Relaxed structures from a DFT study of an O vacancy near the interface of amorphous Al2O3 on amorphous SiO2

They can include metastable forms and reference structures, such as a clean host or a free molecule. Learned potentials proposed many of the starting structures, and made any amorphous part.

A periodic cell (Al104O295Si70), relaxed in HSE06:
469
Lattice="11 11 0 -11 11 0 0 0 24.3453" pbc="T T T"
Al 2.339 8.715 0.038
Al 2.499 2.877 0.115
Al -5.617 12.013 0.116
Al 5.307 11.974 0.146
Al 2.371 19.398 0.059
Al 2.508 13.945 0.169
O 2.863 17.367 0.223
O 1.022 1.948 0.334
O 2.989 6.097 0.285
Si -3.872 7.421 0.264
Si 7.114 7.444 0.278
O 4.15 8.667 0.254
Si -2.119 5.148 0.415
O -6.824 8.716 0.364
O 1.056 12.992 0.405
Si -2.109 16.188 0.437
O -6.918 13.135 0.49
O 4.075 13.191 0.528
O -8.644 10.288 0.595
Al -5.012 15.818 0.569
Al 5.984 15.831 0.599
O 2.497 10.377 0.704
Al -10.148 11.218 0.72
Al -0.504 2.791 0.84
Al 0.974 11.262 0.829
Al -0.486 13.83 0.865
O -3.37 4.35 1.141
O 6.032 6.546 1.16
O -4.932 6.555 1.194
Al -1.136 7.742 1.221
O -2.893 8.311 1.249
O 9.431 12.509 1.178
O -1.548 12.554 1.201
O -3.361 15.383 1.153
O 8.028 8.301 1.344
Al -1.214 18.81 1.313
O -1.467 6.027 1.645
O 1.887 8.024 1.621
Al -7.164 10.058 1.573
O -5.839 11.207 1.729
O -1.445 17.061 1.668
O 1.822 19.003 1.708
O 2.611 3.603 1.763
Al 4.108 9.745 1.784
O 5.136 11.201 1.758
O 2.64 14.738 1.795
Al 2.368 6.332 1.886
Al 2.375 17.328 1.96
O -5.58 15.091 2.052
O 5.428 15.128 2.094
Al -6.837 13.918 2.158
Al 4.169 13.96 2.195
O -0.097 3.522 2.394
O -0.092 14.561 2.424
O -10.378 10.87 2.477
O 0.628 10.868 2.543
O -0.45 8.508 2.579
Al 8.476 12.236 2.554
Al -2.487 12.286 2.581
O 5.5 8.611 2.654
O -0.536 19.571 2.705
Al -3.569 9.106 2.832
O 7.455 10.825 2.823
O -3.493 10.851 2.786
O 1.18 5.525 2.897
Al -5.558 6.782 2.933
Al 5.346 6.826 2.851
Al 1.29 9.19 2.865
Al 1.315 20.243 2.867
Al -3.875 4.111 3
Al -0.681 5.131 2.98
O -5.166 8.46 2.976
Al 7.252 9.076 3.007
Al -3.904 15.142 2.978
Al -0.7 16.149 3.005
O 1.173 16.557 2.975
O -3.912 13.293 3.1
O 7.076 13.274 3.097
Al 1.509 3.675 3.172
O 3.63 6.475 3.188
O 3.058 9.837 3.218
O -7.902 9.904 3.158
Al 1.51 14.709 3.216
O 3.685 17.454 3.201
Al -5.06 11.878 3.256
Al 5.904 11.88 3.268
O -6.588 12.984 3.626
O -2.245 4.373 3.685
O 4.405 13.025 3.658
O -2.284 15.428 3.694
Al 0.308 0.885 3.888
O 1.64 1.999 3.912
O -4.633 5.613 3.939
Al 0.321 11.884 3.944
O 9.59 12.354 3.936
O 1.643 13.025 3.915
O -4.702 16.683 3.867
O -1.399 12.374 3.985
O -2.581 8.406 4.081
O -0.824 6.259 4.311
Al -0.788 7.988 4.312
O -0.852 17.284 4.336
O 2.74 4.071 4.419
Al -0.551 18.961 4.37
O 0.968 8.556 4.508
O 2.748 15.096 4.461
O 1.15 19.512 4.495
Al -7.107 10.308 4.671
Al 3.802 10.313 4.718
O -5.428 10.849 4.678
O 5.486 10.841 4.676
Al 2.994 5.759 4.76
Al 3.047 16.77 4.801
Al -7.854 13.344 4.976
Al 3.142 13.367 5.007
Al -1.617 2.413 5.34
Al -1.849 5.183 5.338
Al -1.932 16.229 5.341
O -0.174 3.391 5.357
O -10.732 10.894 5.394
Al -1.602 13.395 5.418
O -0.146 14.353 5.417
Al 7.781 8.291 5.51
O 0.247 10.903 5.473
O -7.363 8.82 5.612
O -7.997 11.53 5.592
O 2.965 11.573 5.63
O 3.504 8.836 5.651
Al -4.833 16.982 5.718
O 4.369 5.683 5.798
Al -4.756 5.948 5.766
Al -3.077 8.219 5.791
O 4.42 16.739 5.84
O -1.288 19.586 5.829
O -3.055 17.46 5.9
O -2.65 3.657 6.047
O -2.975 6.391 5.996
Al 1.829 8.339 5.983
O 7.883 10.103 6.031
Al 1.985 19.336 5.993
O 1.971 6.597 6.114
O 6.018 7.743 6.135
O -3.006 10.048 6.097
O -2.631 14.674 6.072
O -4.851 7.738 6.17
O -1.149 8.339 6.184
Al -4.471 11.045 6.217
Al 6.432 11.063 6.224
O 2.003 17.6 6.172
Al 9.632 10.445 6.296
Al -1.301 10.445 6.442
Al -9.419 11.148 6.547
Al 1.578 11.162 6.617
O 9.496 12.255 6.649
O -4.423 12.685 6.579
O 6.491 12.698 6.616
O -0.699 5.485 6.732
O -1.499 12.253 6.742
O -7.477 13.96 6.676
O 3.507 13.998 6.705
O -0.767 16.497 6.738
Al -6.21 8.545 6.894
Al 4.684 8.542 6.901
Al -0.032 3.922 6.998
Al -0.058 14.937 7.034
O -4.909 15.626 6.998
O 6.103 15.616 7.034
Al -3.914 14.193 7.143
Al 7.099 14.177 7.15
Al 4.327 4.556 7.25
O -9.291 9.513 7.339
O -5.358 10.016 7.273
O 5.54 10.022 7.265
Al 4.347 15.566 7.282
O 1.66 9.524 7.376
Al -1.187 6.916 7.607
O 1.252 1.454 7.658
O 1.535 4.228 7.658
O 1.256 12.474 7.721
O 1.504 15.242 7.704
Al 1.823 5.941 7.821
Al 1.843 16.938 7.892
Al -1.238 17.715 7.852
O 10.067 10.469 8.063
Al 2.501 2.806 8.219
O -0.89 10.498 8.187
Al -0.518 1.293 8.252
O -0.888 3.093 8.335
O 3.525 5.877 8.319
Al -0.5 12.322 8.339
Al 2.501 13.828 8.257
O -0.902 14.115 8.39
O 3.545 16.871 8.351
O 0.462 6.966 8.456
O -2.231 8.125 8.522
O 3.972 8.749 8.542
O -6.981 8.756 8.506
O 0.428 17.902 8.526
O -2.237 19.058 8.492
O -2.285 5.702 8.743
O -2.356 16.642 8.824
O 7.363 14.299 8.949
Al -8.545 9.389 9.002
Al 2.409 9.384 9.032
Al -5.274 9.615 9.011
Al 5.675 9.608 8.995
O -3.685 14.278 8.953
O -6.758 14.63 8.964
O 4.258 14.627 8.991
Al 8.916 9.694 9.132
Al -2.063 9.715 9.233
Al -2.016 4.047 9.313
O -3.673 10.392 9.346
O 7.301 10.36 9.296
Al -3.246 7.002 9.409
Al -2.07 14.976 9.396
Al -3.32 18.004 9.424
O -4.771 7.917 9.621
O 6.185 7.924 9.639
O -5.941 11.121 9.717
O 5.043 11.106 9.735
Al -5.201 14.648 9.843
Al 5.844 14.643 9.839
O 1.93 2.716 9.91
O -8.567 10.855 9.953
O 2.415 10.855 9.988
O 1.938 13.726 9.953
O -0.174 1.005 10.099
Al 3.702 5.338 10.108
Al 3.739 16.316 10.135
O 1.75 5.441 10.159
Al 0.675 6.866 10.232
O -0.167 12.045 10.178
O 1.78 16.443 10.183
O 1.88 8.204 10.315
Al 0.708 17.866 10.306
O 1.918 19.201 10.286
O -5.39 16.298 10.389
O 5.629 16.283 10.399
Al 6.661 11.615 10.511
Al -4.332 11.653 10.519
O 9.532 9.839 10.734
O -1.476 9.885 10.84
Al -9.437 12.228 10.771
Al 1.578 12.238 10.824
O -1.224 4.147 10.861
O -2.705 12.248 10.898
O 8.29 12.186 10.886
O -1.254 15.136 10.918
O -3.216 6.739 11.137
O 3.986 6.858 11.126
Al -6.975 10.831 11.105
Al 4.015 10.817 11.128
Si 9.655 11.378 11.129
O -5.088 13.413 11.119
O 5.919 13.393 11.105
O -3.237 17.759 11.149
O 4.019 17.858 11.118
Al -5.128 6.961 11.217
Al 5.833 6.97 11.244
O -0.682 7.245 11.179
Si -1.353 11.432 11.198
O -0.686 18.239 11.194
Al 1.52 3.942 11.256
Al 1.544 14.947 11.291
Si 2.914 7.971 11.626
Si 2.952 18.974 11.605
O 3.32 4.139 11.672
O 3.34 15.144 11.696
O -7.301 9.317 11.859
O 3.675 9.308 11.885
O -5.189 10.921 11.94
O 5.806 10.904 11.95
O 0.927 2.343 12.144
Si -1.941 7.055 12.146
O -7.925 11.968 12.058
O 3.079 11.972 12.085
O -3.411 3.97 12.212
O 0.941 13.364 12.202
Si -1.957 18.077 12.152
O -3.421 14.98 12.278
Si -1.827 4.266 12.358
Si -1.841 15.289 12.418
O 0.905 4.929 12.59
O 10.201 11.575 12.638
Si 6.441 13.95 12.595
Si -4.579 13.957 12.619
O 0.913 15.954 12.599
O -0.836 11.64 12.711
O 1.993 18.362 12.735
O 1.981 7.358 12.77
O -4.98 7.759 12.777
O 6.007 7.758 12.806
O -1.734 5.721 13.03
O -1.753 16.758 13.056
O -2.425 19.257 13.143
O -2.414 8.222 13.152
Si -0.228 1.964 13.258
Si 3.688 4.013 13.271
Si -0.22 13.011 13.321
O -5.709 14.855 13.343
O 5.324 14.855 13.339
Si 3.722 15.024 13.29
O -1.283 3.149 13.355
O -1.26 14.209 13.434
Si -4.909 11.235 13.502
Si 6.096 11.24 13.506
O -4.15 12.681 13.518
O 6.867 12.68 13.504
Si 1.629 5.963 13.558
Si 1.653 16.981 13.563
Si -7.765 12.091 13.689
Si 3.245 12.107 13.716
Si -3.914 8.398 13.791
Si 7.081 8.408 13.807
O 3.059 5.295 14.036
O -7.904 13.674 13.987
O 3.121 13.693 14.011
O 3.085 16.315 14.038
O -4.103 10.003 14.109
O 6.89 10.01 14.13
O -6.351 11.491 14.178
O 4.661 11.508 14.194
O -8.864 11.189 14.436
O 2.144 11.213 14.468
O 0.139 1.701 14.796
O 0.67 6.392 14.76
O 0.701 17.409 14.771
O 0.153 12.728 14.854
O -3.982 7.705 15.247
O 7.049 7.718 15.264
Si -9.941 11.628 15.563
Si 1.067 11.636 15.602
O 0.25 21.375 16.126
Si -0.019 6.526 16.195
O 0.263 10.377 16.158
Si 0.01 17.522 16.21
O -1.2 5.442 16.434
O -0.645 8.002 16.423
O -0.622 18.995 16.434
O -1.174 16.443 16.463
Si -4.133 7.833 16.842
O -9.177 12.338 16.768
O 1.83 12.34 16.81
Si 6.869 7.83 16.858
O 5.402 7.268 17.241
Si -0.294 20.349 17.245
O 1.134 6.291 17.285
O -5.592 7.28 17.264
Si -0.3 9.339 17.26
O -3.896 9.412 17.264
O 7.092 9.405 17.309
O 1.17 17.28 17.291
O -3.194 6.729 17.554
O -2.841 12.188 17.596
O 8.162 12.181 17.579
O -3.194 17.72 17.568
O 1.673 3.749 17.663
Si -2.161 5.513 17.745
O 1.71 14.749 17.728
Si -2.136 16.529 17.776
O -2.816 4.011 17.917
O -7.794 8.294 17.918
O 3.221 8.309 17.932
O -1.552 9.976 18.035
O 9.452 9.975 18.019
Si -3.037 10.583 18.046
O -2.768 15.016 17.975
Si 1.853 2.221 18.096
Si 7.973 10.584 18.058
Si 1.886 13.215 18.14
O 3.408 5.666 18.25
Si 1.847 5.237 18.253
Si -6.774 7.098 18.312
Si 4.219 7.079 18.291
Si 1.871 16.248 18.289
O 3.435 16.674 18.305
O 0.728 8.978 18.437
O 0.74 20.029 18.426
Si -2.955 13.515 18.594
Si 8.006 13.519 18.557
O -7.718 13.019 18.828
O 3.326 12.977 18.837
O -1.262 6.037 18.992
Si -8.77 9.004 18.979
Si 2.217 8.968 19.003
O -1.238 17.094 19.01
O 0.733 1.685 19.158
O -8.292 10.505 19.203
O 0.782 12.686 19.221
O 6.519 13.276 19.184
O 2.625 10.485 19.277
O -4.427 13.295 19.265
O -3.753 10.74 19.498
O 7.315 10.773 19.536
O 1.106 5.235 19.703
O 1.122 16.283 19.733
O -1.96 2.453 19.824
O 4.725 7.189 19.838
O -1.892 13.395 19.834
O -6.286 7.267 19.864
Si -7.668 11.804 19.898
Si 3.355 11.761 19.908
Si 6.346 11.947 20.117
O 4.858 11.365 20.178
Si -4.638 11.941 20.151
Si -0.335 5.729 20.285
O 2.358 8.074 20.346
O -6.166 11.489 20.265
Si -0.33 16.75 20.31
O 2.339 19.142 20.349
Si 0.77 1.384 20.766
Si 0.85 12.393 20.828
O -1.276 15.677 21.046
O -1.279 4.701 21.093
Si -7.343 7.534 21.07
Si 3.693 7.483 21.062
O -8.651 12.191 21.148
O -0.093 0.118 21.241
Si -1.43 3.127 21.213
O 2.439 12.227 21.186
Si -1.383 14.11 21.209
O -0.016 6.842 21.378
O 0.039 11.111 21.35
O 0.075 2.613 21.534
O -0.041 17.793 21.478
O 6.619 12.36 21.621
O 0.121 13.619 21.575
O -4.255 12.212 21.662
O 3.357 17.217 21.94
O 3.402 6.195 21.97
O 4.372 8.636 21.963
O -6.696 8.635 22.057
O -1.087 19.971 22.096
O -1.034 8.99 22.184
O -2.428 2.796 22.433
O -2.394 13.809 22.425
Si 10.069 10.513 22.504
Si 0.036 7.852 22.622
Si -0.795 10.513 22.616
O 8.626 11.194 22.718
Si -0.016 18.889 22.655
Si -3.216 12.484 22.844
Si 7.682 12.495 22.81
O 1.545 8.348 22.929
O -2.209 11.235 22.862
O 1.507 19.344 22.939
O 2.571 3.973 23.171
Si 3.492 5.283 23.306
Si 5.057 9.148 23.298
O 5.113 10.719 23.349
O 2.478 15.098 23.275
Si 3.415 16.393 23.322
Si -5.953 9.151 23.357
O -5.886 10.72 23.384
O -4.54 8.373 23.532
O 6.481 8.397 23.529
O -5.954 15.835 23.521
O 4.943 15.942 23.622
O -3.01 6.233 23.888
O -2.989 17.272 23.91
O -0.174 21.537 23.91
O -0.01 10.495 24.014
O -0.494 7.322 24.052
O -0.55 18.484 24.128
O -1.023 4.158 24.225
O -4.09 12.73 24.173
O 6.836 12.713 24.162
O -1.008 15.198 24.25
